Relaxed structures: P63mc Ru7B3(10-10) on I4/mmm Ba4As2O(001)

3 cells of Ru7B3(10-10) on 4 of Ba4As2O(001), with [1-210] along [1-10]; the film is strained by +3.0% and −2.5% in the plane and +0.0% along its normal. The learned potential PET-MAD placed the film on the substrate, for up to three pairs of terminations. DFT then relaxed up to 6 Å on each side of the interface, with the rest of the substrate held and the rest of the film rigid, and the same atoms of each slab alone.

The strained slab of P63mc Ru7B3(10-10) alone (36 B and 84 Ru atoms), relaxed in r2SCAN+rVV10:
120
Lattice="5.1361 5.1361 0 -10.2722 10.2722 0 0 0 25.6" pbc="T T F"
Ru 1.274 6.05 6.782
Ru -2.15 9.474 6.782
Ru -5.574 12.898 6.782
Ru 2.975 4.353 7.515
Ru -0.449 7.777 7.515
Ru -3.874 11.201 7.515
Ru -3.1 3.346 7.889
Ru -1.157 5.293 7.89
Ru -6.524 6.77 7.889
Ru -4.581 8.717 7.89
Ru -9.948 10.194 7.889
Ru -8.005 12.141 7.89
B 0.767 4.34 7.963
B 2.984 6.56 7.965
B -2.657 7.764 7.963
B -0.44 9.984 7.965
B -6.081 11.188 7.964
B -3.864 13.408 7.965
Ru -0.522 2.713 8.574
Ru -3.946 6.137 8.574
Ru -7.37 9.561 8.574
Ru 0.979 6.347 9.258
Ru -2.445 9.771 9.258
Ru -5.869 13.195 9.258
B 0.895 1.293 9.406
B -2.529 4.717 9.406
B -5.953 8.141 9.406
Ru 1.73 3.695 9.823
Ru 3.632 5.597 9.823
Ru -1.695 7.119 9.823
Ru 0.208 9.021 9.823
Ru -5.119 10.543 9.823
Ru -3.216 12.445 9.823
Ru -2.554 2.831 10.492
Ru -0.641 4.744 10.492
Ru -5.978 6.255 10.492
Ru -4.065 8.168 10.492
Ru -9.402 9.679 10.492
Ru -7.489 11.592 10.492
B 1.783 5.547 10.99
B -1.641 8.971 10.99
B -5.065 12.395 10.99
Ru 0.066 2.125 11.19
Ru -3.358 5.549 11.19
Ru -6.782 8.973 11.19
Ru 0.334 6.991 11.837
Ru -3.09 10.415 11.837
Ru -6.515 13.839 11.837
B -0.187 0.216 12.193
B 1.972 2.378 12.194
B -3.611 3.64 12.193
B -1.452 5.802 12.194
B -7.035 7.064 12.193
B -4.876 9.226 12.194
Ru 1.156 4.284 12.6
Ru 3.048 6.166 12.602
Ru -2.268 7.708 12.6
Ru -0.376 9.59 12.602
Ru -5.692 11.132 12.6
Ru -3.8 13.014 12.602
Ru -1.569 3.758 12.858
Ru -4.993 7.182 12.858
Ru -8.417 10.606 12.858
Ru 0.146 2.043 13.926
Ru -3.278 5.467 13.926
Ru -6.702 8.891 13.926
Ru -0.569 5.994 14.185
Ru 1.332 7.895 14.185
Ru -3.993 9.418 14.185
Ru -2.092 11.319 14.185
Ru -7.417 12.842 14.185
Ru -5.516 14.743 14.185
B 0.305 4.089 14.586
B 3.238 7.019 14.587
B -3.119 7.513 14.586
B -0.186 10.443 14.587
B -6.543 10.937 14.586
B -3.61 13.867 14.587
Ru 2.097 5.228 14.948
Ru -1.327 8.652 14.948
Ru -4.752 12.076 14.948
Ru -1.614 3.804 15.504
Ru -5.038 7.228 15.504
Ru -8.462 10.652 15.504
B 3.482 3.842 15.838
B 0.058 7.266 15.838
B -3.366 10.69 15.838
Ru -0.827 1.081 16.295
Ru 1.106 3.014 16.294
Ru -4.251 4.505 16.295
Ru -2.319 6.438 16.294
Ru -7.675 7.929 16.295
Ru -5.743 9.862 16.294
Ru 0.057 5.353 16.901
Ru 1.97 7.267 16.897
Ru -3.367 8.777 16.901
Ru -1.454 10.691 16.897
Ru -6.791 12.201 16.901
Ru -4.879 14.115 16.897
B -0.835 3.023 17.331
B -4.259 6.447 17.331
B -7.684 9.871 17.331
Ru 2.727 4.596 17.647
Ru -0.697 8.02 17.647
Ru -4.121 11.444 17.647
Ru -2.242 4.428 18.207
Ru -5.666 7.852 18.207
Ru -9.09 11.276 18.207
B 2.332 2.712 18.48
B 4.613 4.99 18.482
B -1.092 6.136 18.48
B 1.189 8.414 18.482
B -4.517 9.56 18.48
B -2.236 11.838 18.482
Ru -1.393 1.717 18.798
Ru 0.473 3.576 18.8
Ru -4.817 5.141 18.798
Ru -2.951 7 18.8
Ru -8.241 8.565 18.798
Ru -6.375 10.425 18.8

The interface (24 As, 36 B, 48 Ba, 12 O and 84 Ru atoms), relaxed in r2SCAN+rVV10:
204
Lattice="5.1361 5.1361 0 -10.2722 10.2722 0 0 0 50.4" pbc="T T F"
Ba 0.001 0.014 6.949
Ba -5.135 5.15 6.949
Ba 0.001 5.15 6.949
Ba -5.135 10.286 6.949
As 2.565 2.566 7.681
As -2.571 7.702 7.681
As 2.565 7.702 7.681
As -2.571 12.838 7.681
O 0.003 0.004 9.513
O -5.133 5.14 9.513
O 0.003 5.14 9.513
O -5.133 10.276 9.513
Ba -0.003 2.574 9.928
Ba -2.571 5.139 9.925
Ba 2.565 5.139 9.925
Ba -5.139 7.71 9.928
Ba -0.003 7.71 9.928
Ba -7.707 10.275 9.925
Ba -2.571 10.275 9.925
Ba -5.139 12.846 9.928
As -2.568 2.568 12.419
As 2.568 2.568 12.419
As -7.704 7.704 12.419
As -2.568 7.704 12.419
Ba 0 0 13.097
Ba -5.136 5.136 13.097
Ba 0 5.136 13.097
Ba -5.136 10.272 13.097
Ba -2.568 2.568 15.679
Ba 2.568 2.568 15.679
Ba -7.704 7.704 15.679
Ba -2.568 7.704 15.679
As 0 0 16.357
As -5.136 5.136 16.357
As 0 5.136 16.357
As -5.136 10.272 16.357
O -2.568 2.568 18.699
Ba 0 2.568 18.699
O 2.568 2.568 18.699
Ba -2.568 5.136 18.699
Ba 2.568 5.136 18.699
O -7.704 7.704 18.699
Ba -5.136 7.704 18.699
O -2.568 7.704 18.699
Ba 0 7.704 18.699
Ba -7.704 10.272 18.699
Ba -2.568 10.272 18.699
Ba -5.136 12.84 18.699
As 0 0 21.04
As -5.136 5.136 21.04
As 0 5.136 21.04
As -5.136 10.272 21.04
Ba -2.568 2.568 21.718
Ba 2.568 2.568 21.718
Ba -7.704 7.704 21.718
Ba -2.568 7.704 21.718
Ba 0 0 24.3
Ba -5.136 5.136 24.3
Ba 0 5.136 24.3
Ba -5.136 10.272 24.3
As -2.568 2.568 24.978
As 2.568 2.568 24.978
As -7.704 7.704 24.978
As -2.568 7.704 24.978
O -0.005 5.146 26.934
O -0.059 10.326 27.045
Ba -2.543 4.97 27.113
Ba -4.844 7.725 27.117
O -5.154 15.379 27.058
Ba 2.549 5.36 27.154
Ba -0.222 7.757 27.232
O -5.177 10.287 27.224
Ba 0.2 2.587 27.251
Ba -7.819 9.836 27.377
Ba -2.575 10.667 27.657
Ba -5.666 12.762 27.67
As -2.421 2.595 29.379
As -2.277 7.656 29.959
Ba -0.211 0.456 30.076
Ba -4.489 4.737 30.051
Ba -0.064 5.378 30.114
As -3.358 12.954 30.053
Ba -4.995 9.441 30.159
As 2.307 3.116 30.526
Ru -2.195 2.507 31.97
Ru -8.9 9.221 32.099
Ru -5.58 5.942 32.213
Ru 0.515 3.02 32.317
Ru 2.439 4.962 32.315
Ru -2.98 6.544 32.264
Ru -1.121 8.466 32.301
Ru -4.373 11.81 32.336
B -2.023 4.614 32.445
B 0.84 7.46 32.437
B -2.509 10.775 32.437
Ru -6.423 9.958 32.532
B -8.771 11.329 32.537
B -5.392 8.009 32.63
B -5.898 14.31 32.589
Ru -7.172 12.649 32.894
Ru -0.379 5.837 33.166
Ru -3.809 9.281 33.212
Ru -0.461 0.823 33.359
Ru -3.932 4.228 33.354
Ru -7.302 7.615 33.429
B 1.077 4.39 33.792
B -2.358 7.782 33.836
B -5.73 11.328 33.88
Ru -1.324 3.499 34.283
Ru 1.954 6.782 34.284
Ru -4.894 13.606 34.343
Ru -4.724 6.958 34.416
Ru -1.48 10.174 34.396
Ru -8.201 10.407 34.434
Ru 1.038 2.505 34.922
Ru 2.99 4.417 34.903
Ru -2.373 5.881 34.92
Ru -0.426 7.822 34.914
Ru -5.83 9.341 35.006
Ru -3.848 11.271 34.985
B 0.099 0.212 35.325
B -3.306 3.633 35.311
B -6.748 7.071 35.365
Ru 0.275 5.191 35.689
Ru -3.148 8.617 35.732
Ru -6.599 12.085 35.726
Ru -1.218 1.543 36.29
Ru -4.61 4.935 36.315
Ru -8.054 8.381 36.36
B -0.034 3.297 36.611
B 2.174 5.492 36.603
B -3.47 6.729 36.639
B -1.261 8.926 36.631
B -6.93 10.203 36.648
B -4.71 12.378 36.648
Ru -1.951 4.162 37.035
Ru 1.299 7.409 37.03
Ru -8.852 11.051 37.043
Ru -5.582 14.292 37.029
Ru -5.386 7.583 37.06
Ru -2.119 10.841 37.06
Ru 1.979 3.486 37.324
Ru -1.446 6.91 37.324
Ru -4.87 10.334 37.324
Ru 0.27 5.195 38.392
Ru -3.154 8.619 38.392
Ru -6.578 12.043 38.392
Ru -0.252 2.467 38.645
Ru 2.989 5.723 38.649
Ru -3.676 5.891 38.645
Ru -0.435 9.148 38.649
Ru -7.1 9.315 38.645
Ru -3.859 12.572 38.649
B -1.767 5.019 39.072
B 0.444 7.236 39.071
B -5.191 8.443 39.072
B -2.98 10.66 39.071
B -8.615 11.867 39.072
B -6.404 14.084 39.071
Ru -2.889 3.218 39.36
Ru -6.314 6.642 39.36
Ru -9.738 10.066 39.36
Ru 1.953 3.513 39.995
Ru -1.471 6.937 39.995
Ru -4.896 10.361 39.995
B -1.58 1.914 40.368
B -5.004 5.338 40.368
B -8.428 8.762 40.368
Ru -0.685 4.174 40.747
Ru 1.29 6.151 40.747
Ru -4.109 7.598 40.747
Ru -2.134 9.575 40.747
Ru -7.533 11.022 40.747
Ru -5.558 12.999 40.747
Ru 0.389 1.843 41.31
Ru 3.621 5.075 41.309
Ru -3.035 5.267 41.31
Ru 0.197 8.499 41.309
Ru -6.459 8.691 41.31
Ru -3.227 11.924 41.309
B -0.651 6.116 41.788
B -4.075 9.54 41.788
B -7.499 12.964 41.788
Ru -2.165 2.499 42.369
Ru -5.589 5.923 42.369
Ru -9.013 9.347 42.369
Ru 1.339 4.127 42.593
Ru -2.085 7.551 42.593
Ru -5.51 10.975 42.593
B -0.194 2.873 43.23
Ru -1.252 4.799 43.239
B 2.59 5.667 43.226
B -3.618 6.297 43.23
Ru 0.669 6.717 43.24
Ru -4.676 8.223 43.239
B -0.834 9.091 43.226
B -7.043 9.722 43.23
Ru -2.755 10.141 43.24
Ru -8.1 11.647 43.239
B -4.258 12.515 43.226
Ru -6.179 13.566 43.24
Ru -0.43 0.754 43.479
Ru -3.854 4.178 43.479
Ru -7.278 7.602 43.479

The strained slab of P63mc Ru7B3(10-10) alone (36 B and 84 Ru atoms), relaxed in r2SCAN+rVV10:
120
Lattice="5.1361 5.1361 0 -10.2722 10.2722 0 0 0 25.6" pbc="T T F"
Ru -1.969 2.292 7.146
Ru -5.393 5.716 7.146
Ru -8.817 9.14 7.146
Ru 0.527 3.091 7.409
B -1.828 4.443 7.373
Ru 2.368 4.932 7.409
Ru -2.897 6.515 7.409
B 1.016 7.287 7.373
B -5.252 7.867 7.373
Ru -1.056 8.356 7.409
Ru -6.321 9.939 7.409
B -2.408 10.711 7.373
B -8.676 11.291 7.373
Ru -4.48 11.78 7.409
B -5.832 14.135 7.373
Ru -0.357 5.816 7.974
Ru -3.781 9.24 7.974
Ru -7.205 12.664 7.974
Ru -0.32 0.642 8.151
Ru -3.744 4.066 8.151
Ru -7.168 7.49 8.151
B 1.083 4.376 8.893
B -2.341 7.8 8.893
B -5.765 11.224 8.893
Ru -1.274 3.496 9.341
Ru 1.963 6.733 9.341
Ru -4.698 6.921 9.341
Ru -1.462 10.157 9.341
Ru -8.122 10.345 9.341
Ru -4.886 13.581 9.341
Ru 1.056 2.41 9.906
Ru 3.049 4.403 9.906
Ru -2.368 5.834 9.906
Ru -0.375 7.827 9.906
Ru -5.792 9.258 9.906
Ru -3.799 11.252 9.906
B 0.114 0.208 10.221
B -3.31 3.632 10.221
B -6.734 7.056 10.221
Ru 0.274 5.184 10.666
Ru -3.15 8.609 10.666
Ru -6.574 12.033 10.666
Ru -1.185 1.508 11.286
Ru -4.609 4.932 11.286
Ru -8.033 8.356 11.286
B -0.031 3.285 11.579
B 2.175 5.491 11.578
B -3.455 6.709 11.579
B -1.249 8.915 11.578
B -6.879 10.133 11.579
B -4.673 12.339 11.578
Ru -1.957 4.147 11.997
Ru 1.312 7.416 11.998
Ru -5.381 7.571 11.997
Ru -2.112 10.84 11.998
Ru -8.805 10.995 11.997
Ru -5.536 14.264 11.998
Ru 2.004 3.456 12.273
Ru -1.421 6.88 12.273
Ru -4.845 10.304 12.273
Ru 0.295 5.165 13.341
Ru -3.129 8.589 13.341
Ru -6.553 12.014 13.341
Ru -0.227 2.437 13.594
Ru 3.014 5.694 13.598
Ru -3.651 5.861 13.594
Ru -0.41 9.118 13.598
Ru -7.075 9.286 13.594
Ru -3.834 12.542 13.598
B -1.742 4.989 14.022
B 0.469 7.207 14.02
B -5.166 8.413 14.022
B -2.955 10.631 14.02
B -8.59 11.837 14.022
B -6.379 14.055 14.02
Ru -2.865 3.188 14.309
Ru -6.289 6.612 14.309
Ru -9.713 10.036 14.309
Ru 1.978 3.483 14.944
Ru -1.446 6.907 14.944
Ru -4.87 10.331 14.944
B -1.555 1.884 15.317
B -4.979 5.308 15.317
B -8.403 8.732 15.317
Ru -0.66 4.145 15.696
Ru 1.315 6.121 15.696
Ru -4.084 7.569 15.696
Ru -2.109 9.545 15.696
Ru -7.508 10.993 15.696
Ru -5.533 12.969 15.696
Ru 0.414 1.813 16.259
Ru 3.646 5.046 16.258
Ru -3.01 5.237 16.259
Ru 0.222 8.47 16.258
Ru -6.434 8.661 16.259
Ru -3.203 11.894 16.258
B -0.626 6.087 16.737
B -4.05 9.511 16.737
B -7.474 12.935 16.737
Ru -2.14 2.469 17.318
Ru -5.564 5.894 17.318
Ru -8.988 9.318 17.318
Ru 1.364 4.098 17.542
Ru -2.061 7.521 17.542
Ru -5.484 10.946 17.542
B -0.169 2.844 18.179
Ru -1.227 4.769 18.188
B 2.615 5.637 18.175
B -3.593 6.268 18.179
Ru 0.694 6.688 18.189
Ru -4.651 8.193 18.188
B -0.809 9.061 18.175
B -7.018 9.692 18.179
Ru -2.73 10.112 18.189
Ru -8.075 11.617 18.188
B -4.233 12.485 18.175
Ru -6.154 13.536 18.189
Ru -0.405 0.724 18.428
Ru -3.829 4.148 18.428
Ru -7.253 7.572 18.428

The interface (24 As, 36 B, 48 Ba, 12 O and 84 Ru atoms), relaxed in r2SCAN+rVV10:
204
Lattice="5.1361 5.1361 0 -10.2722 10.2722 0 0 0 50.4" pbc="T T F"
Ba 0.001 0.014 6.653
Ba -5.135 5.15 6.653
Ba 0.001 5.15 6.653
Ba -5.135 10.286 6.653
As 2.565 2.566 7.385
As -2.571 7.702 7.385
As 2.565 7.702 7.385
As -2.571 12.838 7.385
O 0.003 0.004 9.217
O -5.133 5.14 9.217
O 0.003 5.14 9.217
O -5.133 10.276 9.217
Ba -0.003 2.574 9.632
Ba -2.571 5.139 9.629
Ba 2.565 5.139 9.629
Ba -5.139 7.71 9.632
Ba -0.003 7.71 9.632
Ba -7.707 10.275 9.629
Ba -2.571 10.275 9.629
Ba -5.139 12.846 9.632
As -2.568 2.568 12.123
As 2.568 2.568 12.123
As -7.704 7.704 12.123
As -2.568 7.704 12.123
Ba 0 0 12.801
Ba -5.136 5.136 12.801
Ba 0 5.136 12.801
Ba -5.136 10.272 12.801
Ba -2.568 2.568 15.383
Ba 2.568 2.568 15.383
Ba -7.704 7.704 15.383
Ba -2.568 7.704 15.383
As 0 0 16.061
As -5.136 5.136 16.061
As 0 5.136 16.061
As -5.136 10.272 16.061
O -2.568 2.568 18.402
Ba 0 2.568 18.402
O 2.568 2.568 18.402
Ba -2.568 5.136 18.402
Ba 2.568 5.136 18.402
O -7.704 7.704 18.402
Ba -5.136 7.704 18.402
O -2.568 7.704 18.402
Ba 0 7.704 18.402
Ba -7.704 10.272 18.402
Ba -2.568 10.272 18.402
Ba -5.136 12.84 18.402
As 0 0 20.744
As -5.136 5.136 20.744
As 0 5.136 20.744
As -5.136 10.272 20.744
Ba -2.568 2.568 21.422
Ba 2.568 2.568 21.422
Ba -7.704 7.704 21.422
Ba -2.568 7.704 21.422
Ba 0 0 24.004
Ba -5.136 5.136 24.004
Ba 0 5.136 24.004
Ba -5.136 10.272 24.004
As -2.568 2.568 24.682
As 2.568 2.568 24.682
As -7.704 7.704 24.682
As -2.568 7.704 24.682
O -5.018 5.158 26.626
O -5.133 10.274 26.622
O 0.021 0.045 26.729
O -0.02 5.165 26.81
Ba -0.24 7.754 26.827
Ba -7.723 10.022 26.779
Ba -2.536 10.396 26.841
Ba -5.032 7.664 26.921
Ba 2.678 5.402 27.129
Ba -5.403 12.875 27.107
Ba -2.579 4.863 27.21
Ba 0.285 2.6 27.257
As -2.759 12.663 29.081
Ba -4.968 10.202 29.45
Ba 0.119 5.739 29.637
As 2.53 3.207 29.769
As -2.3 8.104 29.784
Ba -9.342 10.121 30.186
As -1.756 2.253 30.264
Ba -5.33 5.934 30.407
Ru 2.781 5.171 31.492
Ru -3.85 11.99 31.519
Ru 0.71 3.108 31.553
Ru -2.412 6.412 31.67
Ru -0.46 8.287 31.666
B 1.596 7.543 31.778
Ru -5.987 10.082 31.791
B -1.608 4.509 31.975
Ru -3.181 9.112 32.019
Ru -6.805 12.733 31.985
B -5.089 8.31 32.283
B -2.343 11.02 32.318
B -5.878 14.553 32.342
B -8.596 11.759 32.383
Ru 0.061 5.869 32.595
Ru -3.536 4.29 32.93
Ru -0.263 1.041 33.03
Ru -6.998 7.867 33.016
B 1.49 4.433 33.051
B -5.302 11.534 33.057
B -1.903 7.837 33.175
Ru -4.533 13.659 33.631
Ru -0.89 3.611 33.731
Ru 2.307 6.798 33.685
Ru -4.268 7 33.662
Ru -1.048 10.171 33.667
Ru -7.711 10.445 33.72
Ru -3.511 11.276 34.205
Ru 1.478 2.597 34.255
Ru 3.344 4.432 34.266
Ru -1.95 5.965 34.318
Ru -0.034 7.854 34.323
Ru -5.334 9.402 34.312
B -2.794 3.549 34.732
B -6.187 6.956 34.709
B -9.633 10.429 34.726
Ru -6.138 12.097 35.04
Ru 0.715 5.225 35.05
Ru -2.758 8.672 35.051
Ru -0.764 1.557 35.64
Ru -4.161 4.956 35.613
Ru -7.63 8.409 35.575
B 0.398 3.334 35.987
B 2.605 5.522 35.983
B -3.048 6.775 35.996
B -0.852 8.976 35.992
B -6.454 10.188 35.97
B -4.237 12.378 35.964
Ru -1.504 4.165 36.425
Ru 1.764 7.417 36.425
Ru -4.956 7.642 36.379
Ru -1.692 10.865 36.394
Ru -8.364 11.048 36.403
Ru -5.129 14.297 36.395
Ru 2.445 3.479 36.667
Ru -0.995 6.924 36.656
Ru -4.399 10.352 36.663
Ru 0.714 5.215 37.733
Ru -2.71 8.639 37.733
Ru -6.134 12.063 37.733
Ru 0.193 2.487 37.985
Ru 3.434 5.743 37.99
Ru -3.232 5.911 37.985
Ru 0.01 9.167 37.99
Ru -6.655 9.335 37.985
Ru -3.414 12.591 37.99
B -1.318 5.054 38.41
B 0.886 7.25 38.412
B -4.742 8.478 38.41
B -2.538 10.674 38.412
B -8.166 11.902 38.41
B -5.962 14.098 38.412
Ru -2.488 3.284 38.75
Ru -5.912 6.708 38.75
Ru -9.336 10.132 38.75
Ru 2.376 3.559 39.38
Ru -1.048 6.983 39.38
Ru -4.472 10.407 39.38
B -1.059 1.858 39.595
B -4.483 5.282 39.595
B -7.907 8.706 39.595
Ru -0.247 4.263 40.098
Ru 1.671 6.177 40.101
Ru -3.671 7.687 40.098
Ru -1.753 9.601 40.101
Ru -7.095 11.111 40.098
Ru -5.178 13.025 40.101
Ru 0.793 1.917 40.761
Ru 4.016 5.137 40.759
Ru -2.631 5.341 40.761
Ru 0.592 8.561 40.759
Ru -6.055 8.765 40.761
Ru -2.832 11.985 40.759
B -0.216 6.145 41.176
B -3.64 9.569 41.176
B -7.064 12.993 41.176
Ru -1.846 2.646 41.345
Ru -5.27 6.07 41.345
Ru -8.694 9.494 41.345
Ru 1.786 4.148 41.987
Ru -1.638 7.572 41.987
Ru -5.062 10.996 41.987
B 0.204 2.865 42.645
B 3.068 5.723 42.646
B -3.22 6.29 42.645
B -0.356 9.147 42.646
B -6.644 9.714 42.645
B -3.78 12.571 42.646
Ru -0.814 4.758 42.66
Ru 1.174 6.75 42.66
Ru -4.238 8.182 42.66
Ru -2.25 10.174 42.66
Ru -7.662 11.606 42.66
Ru -5.674 13.598 42.66
Ru 0.134 0.662 43.093
Ru -3.29 4.086 43.093
Ru -6.714 7.51 43.093
Ru -1.549 2.336 43.795
Ru -4.973 5.76 43.795
Ru -8.397 9.184 43.795

The strained slab of P63mc Ru7B3(10-10) alone (36 B and 84 Ru atoms), relaxed in r2SCAN+rVV10:
120
Lattice="5.1361 5.1361 0 -10.2722 10.2722 0 0 0 25.6" pbc="T T F"
Ru 0.976 3.123 6.78
Ru 2.861 5.006 6.779
Ru -2.447 6.546 6.781
Ru -0.562 8.429 6.78
Ru -5.87 9.969 6.779
Ru -3.986 11.851 6.778
B -1.615 4.667 7.08
B 1.315 7.597 7.08
B -5.04 8.091 7.08
B -2.11 11.021 7.081
B -8.465 11.517 7.081
B -5.535 14.447 7.081
Ru 0.117 5.865 7.358
Ru -3.307 9.288 7.358
Ru -6.732 12.713 7.359
Ru -0.069 0.916 7.985
Ru -3.492 4.339 7.983
Ru -6.917 7.763 7.984
B 1.544 4.44 8.228
B -1.88 7.863 8.228
B -5.305 11.288 8.227
Ru -0.803 3.588 8.688
Ru 2.395 6.785 8.687
Ru -4.227 7.012 8.688
Ru -1.029 10.209 8.687
Ru -7.651 10.436 8.687
Ru -4.453 13.632 8.685
Ru 1.538 2.523 9.319
Ru 3.46 4.445 9.319
Ru -1.886 5.948 9.319
Ru 0.036 7.869 9.319
Ru -5.31 9.372 9.318
Ru -3.388 11.293 9.318
B -2.707 3.553 9.735
B -6.13 6.976 9.734
B -9.554 10.4 9.735
Ru 0.733 5.25 10.041
Ru -2.691 8.674 10.041
Ru -6.115 12.098 10.041
Ru -0.704 1.552 10.63
Ru -4.128 4.977 10.63
Ru -7.552 8.401 10.63
B 0.447 3.344 10.994
B 2.641 5.537 10.991
B -2.977 6.768 10.994
B -0.783 8.962 10.991
B -6.401 10.192 10.993
B -4.207 12.385 10.991
Ru -1.461 4.19 11.416
Ru 1.794 7.442 11.418
Ru -4.885 7.615 11.416
Ru -1.631 10.866 11.418
Ru -8.309 11.038 11.416
Ru -5.054 14.29 11.418
Ru 2.49 3.496 11.665
Ru -0.934 6.92 11.665
Ru -4.358 10.344 11.665
Ru 0.774 5.209 12.742
Ru -2.65 8.633 12.742
Ru -6.074 12.057 12.742
Ru 0.252 2.481 12.995
Ru 3.493 5.737 12.999
Ru -3.172 5.905 12.995
Ru 0.069 9.161 12.999
Ru -6.596 9.329 12.995
Ru -3.355 12.585 12.999
B -1.258 5.048 13.419
B 0.945 7.244 13.421
B -4.683 8.472 13.419
B -2.479 10.668 13.421
B -8.107 11.896 13.419
B -5.903 14.092 13.421
Ru -2.428 3.278 13.759
Ru -5.852 6.702 13.759
Ru -9.277 10.126 13.759
Ru 2.435 3.553 14.39
Ru -0.989 6.977 14.39
Ru -4.413 10.401 14.39
B -1 1.852 14.604
B -4.424 5.276 14.604
B -7.848 8.7 14.604
Ru -0.188 4.257 15.107
Ru 1.73 6.171 15.11
Ru -3.612 7.681 15.107
Ru -1.694 9.595 15.11
Ru -7.036 11.105 15.107
Ru -5.118 13.019 15.11
Ru 0.853 1.911 15.771
Ru 4.076 5.131 15.768
Ru -2.571 5.335 15.771
Ru 0.651 8.555 15.768
Ru -5.995 8.759 15.771
Ru -2.772 11.979 15.768
B -0.157 6.139 16.185
B -3.581 9.563 16.185
B -7.005 12.987 16.185
Ru -1.787 2.64 16.355
Ru -5.211 6.064 16.355
Ru -8.635 9.488 16.355
Ru 1.845 4.142 16.997
Ru -1.579 7.566 16.997
Ru -5.003 10.99 16.997
B 0.264 2.859 17.654
Ru -0.755 4.752 17.669
B 3.127 5.717 17.655
B -3.16 6.284 17.654
Ru 1.234 6.744 17.669
Ru -4.179 8.176 17.669
B -0.297 9.141 17.655
B -6.584 9.707 17.654
Ru -2.191 10.168 17.669
Ru -7.603 11.6 17.669
B -3.721 12.565 17.655
Ru -5.615 13.592 17.669
Ru 0.194 0.656 18.103
Ru -3.231 4.08 18.103
Ru -6.655 7.504 18.103
Ru -1.49 2.329 18.804
Ru -4.913 5.754 18.804
Ru -8.338 9.178 18.804
